Relaxed surfaces of BaZn2O3 (Cmc21)

Miller indices refer to the conventional cell with roughly a = 10.3 Å, b = 6.3 Å, c = 5.6 Å. A slab's termination, or an adsorbate's site, needn't be the most stable one. Unless it was free, the lattice is the bulk crystal's, which may come from another functional.

A (110) slab (4 Ba, 12 O and 8 Zn atoms), relaxed in r2SCAN:
24
Lattice="5.5876 0 0 0 6.0878 0 0 0 24.7133" pbc="T T F"
O 0.809 4.78 7.9
Ba 1.534 1.128 7.987
Zn 4.586 5.006 8.247
O 3.991 0.704 8.537
O 3.487 3.8 9.221
Zn 1.562 4.105 9.573
Zn 4.339 2.156 9.816
O 0.704 2.366 10.075
O 1.389 5.347 11.105
Zn 1.53 1.203 11.447
Ba 4.221 5.313 11.352
O 3.443 1.698 11.537
O 0.649 1.503 13.176
Zn 4.324 1.999 13.266
Ba 1.427 3.976 13.361
O 4.183 3.942 13.609
O 3.498 0.835 14.639
Zn 1.545 1.045 14.897
Zn 4.355 5.184 15.141
O 0.693 5.49 15.492
O 1.197 2.498 16.176
Zn 1.792 4.283 16.466
Ba 4.328 2.073 16.726
O 3.603 4.51 16.813
